Relaxed structures from a DFT study of interstitial H near the interface of pseudomorphic Al0.25Ga0.75N on GaN(0001)

They can include metastable forms and reference structures, such as a clean host or a free molecule. Learned potentials proposed many of the starting structures, and made any amorphous part.

A periodic cell (Al40Ga280HN320, net moment 1 μB), relaxed in HSE06:
641
Lattice="12.7344 11.0283 0 -12.7344 11.0283 0 0 0 25.7721" pbc="T T T"
N -0.001 1.84 0.712
N -4.779 4.594 0.712
N -1.591 4.594 0.712
N 1.588 4.594 0.713
N 4.776 4.594 0.713
N -6.368 7.352 0.668
N -3.185 7.354 0.713
N -0.001 7.352 0.668
N 3.182 7.355 0.713
N 6.366 7.353 0.669
N -11.142 10.108 0.712
N -7.962 10.108 0.713
N -4.775 10.108 0.712
N -1.595 10.108 0.713
N 1.592 10.108 0.712
N 4.772 10.108 0.712
N 7.96 10.109 0.712
N 11.139 10.108 0.712
N -9.552 12.866 0.669
N -6.369 12.869 0.712
N -3.185 12.866 0.668
N -0.001 12.869 0.713
N 3.182 12.866 0.668
N 6.366 12.869 0.712
N 9.549 12.866 0.668
N -4.778 15.623 0.712
N -1.591 15.623 0.712
N 1.589 15.623 0.713
N 4.776 15.622 0.712
N -3.185 18.383 0.713
N -0.001 18.381 0.668
N 3.182 18.383 0.712
Ga -3.185 3.671 1.336
Ga -0.002 3.676 1.349
Ga 3.182 3.671 1.336
Ga -4.781 6.436 1.336
Ga -1.588 6.436 1.336
Ga 1.585 6.436 1.336
Ga 4.779 6.436 1.336
Ga -9.552 9.19 1.349
Ga -6.368 9.184 1.336
Ga -3.185 9.19 1.349
Ga -0.001 9.185 1.336
Ga 3.182 9.191 1.349
Ga 6.366 9.185 1.336
Ga 9.55 9.191 1.349
Ga -11.139 11.95 1.336
Ga -7.965 11.95 1.336
Ga -4.772 11.95 1.336
Ga -1.598 11.95 1.336
Ga 1.596 11.95 1.336
Ga 4.769 11.95 1.336
Ga 7.962 11.95 1.335
Ga 11.136 11.95 1.336
Ga -6.369 14.705 1.349
Ga -3.185 14.699 1.336
Ga -0.001 14.705 1.349
Ga 3.183 14.699 1.336
Ga 6.366 14.704 1.349
Ga -4.781 17.465 1.336
Ga -1.588 17.465 1.336
Ga 1.586 17.464 1.336
Ga 4.779 17.464 1.336
Ga -0.001 20.213 1.336
N -3.185 3.674 3.293
N -0.001 3.676 3.301
N 3.182 3.674 3.293
N -4.778 6.434 3.293
N -1.591 6.434 3.293
N 1.589 6.434 3.293
N 4.776 6.434 3.293
N -9.552 9.19 3.301
N -6.368 9.188 3.293
N -3.185 9.19 3.301
N -0.001 9.188 3.293
N 3.182 9.191 3.301
N 6.366 9.189 3.293
N 9.55 9.191 3.301
N -11.142 11.948 3.293
N -7.962 11.948 3.293
N -4.775 11.948 3.293
N -1.595 11.948 3.293
N 1.593 11.948 3.293
N 4.772 11.949 3.293
N 7.96 11.949 3.293
N 11.139 11.949 3.293
N -6.368 14.705 3.301
N -3.185 14.702 3.293
N -0.001 14.705 3.301
N 3.183 14.702 3.293
N 6.366 14.704 3.301
N -4.778 17.463 3.293
N -1.591 17.463 3.293
N 1.589 17.463 3.293
N 4.776 17.462 3.293
N -0.001 20.217 3.293
Ga -0.001 1.837 3.93
Ga -4.776 4.596 3.93
Ga -1.594 4.596 3.93
Ga 1.591 4.596 3.93
Ga 4.773 4.596 3.93
Ga -6.368 7.352 3.933
Ga -3.185 7.351 3.93
Ga -0.001 7.352 3.934
Ga 3.182 7.351 3.93
Ga 6.366 7.353 3.933
Ga -11.145 10.11 3.93
Ga -7.959 10.11 3.93
Ga -4.777 10.11 3.93
Ga -1.592 10.11 3.93
Ga 1.59 10.11 3.93
Ga 4.775 10.11 3.93
Ga 7.957 10.11 3.93
Ga 11.142 10.11 3.93
Ga -9.552 12.866 3.933
Ga -6.368 12.865 3.93
Ga -3.185 12.866 3.933
Ga -0.001 12.865 3.93
Ga 3.183 12.866 3.933
Ga 6.366 12.865 3.93
Ga 9.55 12.867 3.933
Ga -4.776 15.624 3.93
Ga -1.594 15.624 3.93
Ga 1.592 15.624 3.93
Ga 4.773 15.624 3.93
Ga -3.185 18.38 3.93
Ga -0.001 18.381 3.933
Ga 3.182 18.379 3.93
N -0.001 1.838 5.887
N -4.776 4.595 5.887
N -1.593 4.595 5.887
N 1.591 4.596 5.887
N 4.774 4.596 5.886
N -6.368 7.352 5.888
N -3.185 7.352 5.887
N -0.001 7.352 5.889
N 3.182 7.352 5.887
N 6.366 7.352 5.888
N -11.144 10.11 5.887
N -7.96 10.109 5.887
N -4.777 10.109 5.886
N -1.593 10.109 5.887
N 1.59 10.11 5.887
N 4.774 10.11 5.887
N 7.957 10.11 5.887
N 11.142 10.11 5.887
N -9.552 12.866 5.888
N -6.368 12.866 5.886
N -3.185 12.866 5.888
N -0.001 12.866 5.887
N 3.183 12.867 5.889
N 6.366 12.866 5.887
N 9.55 12.867 5.889
N -4.776 15.624 5.886
N -1.593 15.624 5.886
N 1.591 15.624 5.887
N 4.774 15.624 5.887
N -3.185 18.38 5.887
N -0.001 18.381 5.888
N 3.182 18.38 5.887
Ga -3.185 3.677 6.524
Ga -0.001 3.676 6.523
Ga 3.182 3.677 6.523
Ga -4.776 6.433 6.523
Ga -1.593 6.433 6.523
Ga 1.591 6.433 6.523
Ga 4.774 6.433 6.523
Ga -9.552 9.19 6.523
Ga -6.368 9.191 6.523
Ga -3.185 9.19 6.523
Ga -0.001 9.191 6.523
Ga 3.182 9.19 6.523
Ga 6.366 9.191 6.523
Ga 9.55 9.191 6.523
Ga -11.144 11.947 6.523
Ga -7.96 11.947 6.523
Ga -4.777 11.947 6.522
Ga -1.592 11.947 6.523
Ga 1.59 11.947 6.523
Ga 4.775 11.947 6.523
Ga 7.957 11.947 6.523
Ga 11.142 11.947 6.523
Ga -6.368 14.705 6.522
Ga -3.185 14.705 6.522
Ga -0.001 14.705 6.522
Ga 3.182 14.705 6.523
Ga 6.366 14.704 6.523
Ga -4.776 17.462 6.522
Ga -1.593 17.461 6.523
Ga 1.591 17.461 6.523
Ga 4.774 17.461 6.523
Ga -0.001 20.219 6.523
N -3.185 3.677 8.479
N -0.001 3.676 8.481
N 3.182 3.677 8.478
N -4.776 6.433 8.479
N -1.593 6.433 8.479
N 1.591 6.433 8.479
N 4.774 6.433 8.478
N -9.552 9.19 8.481
N -6.368 9.19 8.478
N -3.185 9.19 8.48
N -0.001 9.19 8.479
N 3.183 9.19 8.481
N 6.366 9.191 8.478
N 9.55 9.191 8.48
N -11.144 11.947 8.478
N -7.96 11.947 8.478
N -4.777 11.947 8.478
N -1.592 11.947 8.478
N 1.591 11.947 8.479
N 4.775 11.947 8.479
N 7.958 11.948 8.479
N 11.142 11.948 8.479
N -6.368 14.705 8.48
N -3.184 14.705 8.478
N -0.001 14.705 8.48
N 3.183 14.705 8.479
N 6.366 14.705 8.481
N -4.776 17.462 8.478
N -1.593 17.462 8.478
N 1.591 17.461 8.479
N 4.774 17.461 8.479
N -0.001 20.219 8.479
Ga -0.001 1.837 9.116
Ga -4.775 4.596 9.116
Ga -1.594 4.596 9.116
Ga 1.592 4.596 9.116
Ga 4.773 4.596 9.114
Ga -6.368 7.352 9.113
Ga -3.185 7.351 9.116
Ga -0.001 7.352 9.114
Ga 3.183 7.351 9.116
Ga 6.366 7.353 9.112
Ga -11.145 10.11 9.116
Ga -7.959 10.109 9.114
Ga -4.778 10.11 9.115
Ga -1.592 10.109 9.115
Ga 1.59 10.11 9.116
Ga 4.775 10.11 9.116
Ga 7.957 10.11 9.116
Ga 11.143 10.11 9.116
Ga -9.552 12.867 9.112
Ga -6.369 12.865 9.114
Ga -3.184 12.866 9.111
Ga -0.001 12.865 9.114
Ga 3.183 12.866 9.113
Ga 6.366 12.865 9.116
Ga 9.55 12.867 9.114
Ga -4.775 15.624 9.114
Ga -1.594 15.624 9.114
Ga 1.592 15.624 9.116
Ga 4.773 15.624 9.116
Ga -3.184 18.38 9.114
Ga -0.001 18.381 9.113
Ga 3.182 18.379 9.116
N -0.001 1.836 11.073
N -4.774 4.597 11.073
N -1.595 4.597 11.073
N 1.594 4.596 11.073
N 4.771 4.597 11.071
N -3.185 7.349 11.073
N 3.183 7.349 11.073
N -6.368 7.352 11.068
N -0.001 7.352 11.068
N 6.365 7.353 11.066
N -11.146 10.111 11.073
N -7.958 10.109 11.071
N -4.779 10.11 11.071
N -1.59 10.109 11.071
N 1.589 10.111 11.073
N 4.776 10.111 11.073
N 7.955 10.111 11.073
N 11.144 10.111 11.073
N -9.553 12.867 11.066
N -6.369 12.863 11.07
N -3.184 12.866 11.065
N 0 12.864 11.071
N 3.183 12.867 11.068
N 6.366 12.864 11.073
N 9.55 12.867 11.068
N -4.774 15.626 11.07
N -1.594 15.625 11.071
N 1.593 15.625 11.073
N 4.772 15.625 11.073
N -3.184 18.379 11.071
N -0.001 18.381 11.068
N 3.182 18.377 11.073
Ga -3.185 3.674 11.711
Ga -0.001 3.676 11.7
Ga 3.183 3.674 11.711
Ga -4.778 6.435 11.711
Ga -1.591 6.435 11.711
Ga 1.589 6.434 11.711
Ga 4.777 6.434 11.711
Ga -9.552 9.19 11.699
Ga -6.368 9.188 11.71
Ga -3.185 9.19 11.699
Ga -0.001 9.188 11.711
Ga 3.183 9.19 11.7
Ga 6.366 9.188 11.71
Ga 9.55 9.191 11.699
Ga -11.142 11.948 11.71
Ga -7.964 11.947 11.706
Ga -4.774 11.948 11.707
Ga -1.593 11.947 11.707
Ga 1.593 11.948 11.711
Ga 4.772 11.949 11.711
Ga 7.96 11.949 11.711
Ga 11.139 11.949 11.711
Ga -6.369 14.705 11.695
Ga -3.184 14.702 11.706
Ga -0.001 14.704 11.699
Ga 3.182 14.702 11.711
Ga 6.366 14.705 11.7
Ga -4.778 17.465 11.706
Ga -1.591 17.463 11.71
Ga 1.588 17.462 11.711
Ga 4.776 17.463 11.711
Ga -0.001 20.216 11.711
N 0 3.677 13.648
N -9.553 9.189 13.647
N -3.185 9.19 13.648
N 3.183 9.19 13.648
N 9.55 9.192 13.647
N -6.368 14.704 13.642
N -0.002 14.704 13.648
N 6.366 14.705 13.648
N -3.185 3.642 13.672
N 3.184 3.641 13.672
N 4.806 6.45 13.672
N -4.807 6.451 13.672
N -1.562 6.451 13.672
N 1.562 6.45 13.672
N -6.369 9.156 13.672
N 0 9.155 13.671
N 6.366 9.157 13.671
N -11.115 11.964 13.671
N -7.995 11.961 13.665
N -4.746 11.964 13.666
N -1.619 11.962 13.665
N 1.622 11.964 13.671
N 4.744 11.965 13.672
N 7.988 11.965 13.672
N 11.111 11.966 13.671
N -3.184 14.67 13.666
N 3.182 14.67 13.672
N -4.806 17.485 13.665
N -1.564 17.479 13.671
N 1.56 17.478 13.672
N 4.804 17.479 13.672
N -0.002 20.184 13.672
Ga -0.001 1.84 14.288
Ga -4.778 4.595 14.288
Ga -1.591 4.594 14.288
Ga 1.591 4.594 14.289
Ga 4.779 4.593 14.291
Al -6.368 7.352 14.274
Ga -3.184 7.354 14.289
Al 0 7.351 14.275
Ga 3.184 7.353 14.289
Al 6.366 7.354 14.273
Ga -11.143 10.108 14.288
Ga -7.963 10.107 14.287
Ga -4.775 10.109 14.288
Ga -1.594 10.108 14.287
Ga 1.593 10.108 14.288
Ga 4.772 10.109 14.288
Ga 7.959 10.109 14.288
Ga 11.14 10.109 14.288
Al -9.553 12.865 14.273
Ga -6.373 12.865 14.274
Al -3.181 12.864 14.263
Ga 0 12.867 14.287
Al 3.183 12.867 14.274
Ga 6.366 12.869 14.288
Al 9.55 12.867 14.274
Ga -4.778 15.628 14.274
Ga -1.592 15.622 14.288
Ga 1.588 15.622 14.288
Ga 4.776 15.623 14.288
Ga -3.185 18.385 14.287
Al -0.002 18.38 14.274
Ga 3.182 18.381 14.288
N -0.003 1.874 16.245
N -4.807 4.578 16.245
N -1.562 4.578 16.245
N 1.563 4.577 16.246
N 4.812 4.573 16.248
N -6.369 7.352 16.17
N -3.184 7.387 16.245
N 0 7.351 16.17
N 3.185 7.386 16.246
N 6.365 7.358 16.169
N -11.114 10.091 16.245
N -7.994 10.086 16.244
N -4.746 10.092 16.245
N -1.621 10.088 16.245
N 1.622 10.091 16.245
N 4.743 10.094 16.245
N 7.988 10.094 16.245
N 11.112 10.094 16.245
N -9.557 12.865 16.169
N -6.39 12.887 16.223
N -3.168 12.856 16.152
N 0.003 12.901 16.245
N 3.183 12.867 16.169
N 6.366 12.902 16.245
N 9.549 12.867 16.17
N -4.805 15.632 16.223
N -1.563 15.606 16.245
N 1.56 15.605 16.245
N 4.804 15.606 16.245
N -3.182 18.421 16.244
N -0.002 18.38 16.17
N 3.181 18.413 16.245
Ga -3.185 3.669 16.848
Al 0 3.677 16.844
Ga 3.187 3.667 16.848
Ga -4.784 6.438 16.848
Ga -1.585 6.437 16.848
Ga 1.585 6.436 16.848
Ga 4.785 6.434 16.848
Al -9.554 9.187 16.844
Ga -6.369 9.182 16.848
Al -3.185 9.19 16.844
Ga 0 9.18 16.848
Al 3.183 9.19 16.844
Ga 6.365 9.185 16.848
Al 9.551 9.194 16.844
Ga -7.976 11.945 16.844
Ga -1.595 11.948 16.845
Ga -11.139 11.951 16.848
Ga -4.77 11.957 16.841
Ga 1.6 11.951 16.848
Ga 4.767 11.953 16.848
Ga 7.965 11.953 16.848
Ga 11.134 11.953 16.848
Al -6.351 14.694 16.844
Ga -3.19 14.694 16.841
Al -0.002 14.704 16.844
Ga 3.182 14.696 16.848
Al 6.366 14.705 16.844
Ga -4.783 17.476 16.844
Ga -1.587 17.466 16.848
Ga 1.582 17.465 16.848
Ga 4.781 17.465 16.848
Ga -0.002 20.21 16.848
H -4.804 13.801 17.738
N -0.003 3.676 18.736
N -9.553 9.19 18.737
N -3.183 9.185 18.738
N 3.182 9.193 18.737
N 9.55 9.192 18.737
N 0.003 14.706 18.737
N 6.366 14.704 18.737
N -3.185 3.638 18.805
N 3.178 3.639 18.807
N -4.809 6.451 18.806
N -1.559 6.45 18.805
N 1.558 6.452 18.806
N 4.805 6.456 18.807
N -6.371 9.148 18.806
N -0.001 9.153 18.806
N 6.366 9.155 18.806
N -4.746 11.947 18.823
N -11.112 11.966 18.806
N -7.995 11.964 18.805
N -1.625 11.966 18.805
N 1.623 11.967 18.806
N 4.742 11.967 18.806
N 7.99 11.967 18.806
N 11.108 11.967 18.806
N -6.384 14.713 18.756
N -3.169 14.678 18.823
N 3.184 14.666 18.805
N -4.809 17.483 18.805
N -1.558 17.485 18.806
N 1.558 17.481 18.806
N 4.805 17.478 18.805
N -0.001 20.183 18.805
Ga -0.002 1.846 19.41
Ga -4.783 4.591 19.41
Ga -1.587 4.59 19.41
Ga 1.58 4.592 19.41
Ga 4.764 4.601 19.418
Al -6.37 7.349 19.409
Ga -3.183 7.356 19.41
Al -0.001 7.352 19.409
Ga 3.18 7.364 19.41
Al 6.365 7.354 19.409
Ga -11.137 10.106 19.41
Ga -7.968 10.103 19.41
Ga -4.771 10.088 19.417
Ga -1.6 10.105 19.41
Ga 1.596 10.106 19.41
Ga 4.767 10.107 19.41
Ga 7.964 10.106 19.41
Ga 11.135 10.107 19.41
Al -9.554 12.866 19.409
Ga -6.376 12.868 19.42
Al -3.181 12.864 19.415
Ga -0.001 12.875 19.41
Al 3.182 12.866 19.409
Ga 6.366 12.874 19.41
Al 9.549 12.867 19.409
Ga -4.782 15.629 19.42
Ga -1.572 15.629 19.417
Ga 1.587 15.62 19.41
Ga 4.781 15.618 19.41
Ga -3.184 18.391 19.41
Al 0.001 18.384 19.409
Ga 3.182 18.388 19.41
N -6.369 7.351 21.299
N -0.001 7.352 21.299
N 6.366 7.353 21.299
N -9.552 12.867 21.299
N -3.184 12.866 21.303
N 3.182 12.866 21.299
N 9.549 12.866 21.299
N -0.001 18.382 21.299
N -0.001 1.876 21.368
N -4.809 4.576 21.368
N -1.561 4.576 21.368
N 1.557 4.577 21.369
N 4.802 4.579 21.374
N -3.185 7.388 21.369
N 3.182 7.391 21.369
N -11.111 10.091 21.368
N -7.993 10.09 21.369
N -4.745 10.086 21.374
N -1.626 10.09 21.369
N 1.622 10.091 21.368
N 4.741 10.091 21.368
N 7.99 10.091 21.368
N 11.109 10.091 21.368
N -6.37 12.903 21.374
N -0.001 12.904 21.368
N 6.366 12.904 21.368
N -4.809 15.607 21.374
N -1.557 15.608 21.374
N 1.559 15.605 21.369
N 4.807 15.604 21.368
N -3.184 18.419 21.369
N 3.182 18.418 21.368
Ga -3.185 3.667 21.972
Al -0.002 3.676 21.973
Ga 3.18 3.667 21.975
Ga -4.784 6.437 21.972
Ga -1.585 6.437 21.972
Ga 1.583 6.438 21.972
Ga 4.781 6.441 21.975
Al -9.552 9.19 21.973
Ga -6.37 9.179 21.974
Al -3.184 9.188 21.975
Ga -0.001 9.182 21.971
Al 3.182 9.191 21.973
Ga 6.366 9.183 21.972
Al 9.55 9.191 21.973
Ga -4.769 11.949 21.973
Ga -11.137 11.952 21.972
Ga -7.97 11.95 21.975
Ga -1.599 11.951 21.973
Ga 1.598 11.952 21.971
Ga 4.767 11.952 21.971
Ga 7.965 11.952 21.971
Ga 11.134 11.952 21.971
Al -6.37 14.706 21.975
Ga -3.183 14.697 21.973
Al 0.001 14.705 21.975
Ga 3.183 14.696 21.972
Al 6.366 14.704 21.973
Ga -4.784 17.469 21.975
Ga -1.585 17.469 21.974
Ga 1.583 17.466 21.972
Ga 4.781 17.465 21.972
Ga -0.001 20.211 21.972
N -3.185 3.637 23.929
N 3.181 3.636 23.931
N -0.002 3.676 23.866
N -4.811 6.453 23.929
N -1.559 6.453 23.929
N 1.556 6.453 23.929
N 4.808 6.454 23.931
N -9.552 9.19 23.866
N -6.369 9.15 23.93
N -3.184 9.19 23.868
N -0.001 9.151 23.928
N 3.182 9.191 23.866
N 6.366 9.151 23.929
N 9.55 9.191 23.866
N -11.11 11.967 23.929
N -7.995 11.967 23.931
N -4.742 11.967 23.93
N -1.627 11.967 23.93
N 1.625 11.967 23.928
N 4.74 11.967 23.928
N 7.992 11.967 23.928
N 11.107 11.967 23.928
N -6.369 14.705 23.868
N -3.184 14.665 23.93
N 0 14.704 23.868
N 3.183 14.665 23.929
N 6.366 14.704 23.866
N -4.811 17.483 23.931
N -1.559 17.483 23.93
N 1.556 17.481 23.929
N 4.808 17.481 23.929
N -0.001 20.179 23.929
Ga -0.001 1.843 24.531
Ga -4.781 4.593 24.531
Ga -1.589 4.593 24.531
Ga 1.585 4.593 24.532
Ga 4.778 4.593 24.532
Al -6.369 7.352 24.541
Ga -3.185 7.357 24.532
Al -0.001 7.352 24.54
Ga 3.182 7.358 24.532
Al 6.366 7.353 24.541
Ga -11.14 10.107 24.531
Ga -7.965 10.106 24.532
Ga -4.772 10.106 24.531
Ga -1.597 10.107 24.532
Ga 1.595 10.107 24.531
Ga 4.77 10.107 24.531
Ga 7.962 10.107 24.531
Ga 11.137 10.107 24.531
Al -9.553 12.866 24.542
Ga -6.369 12.871 24.531
Al -3.185 12.866 24.54
Ga -0.001 12.871 24.532
Al 3.182 12.866 24.54
Ga 6.366 12.872 24.531
Al 9.549 12.866 24.54
Ga -4.781 15.621 24.531
Ga -1.588 15.621 24.531
Ga 1.587 15.621 24.532
Ga 4.779 15.621 24.531
Ga -3.185 18.387 24.532
Al -0.001 18.381 24.541
Ga 3.182 18.385 24.531
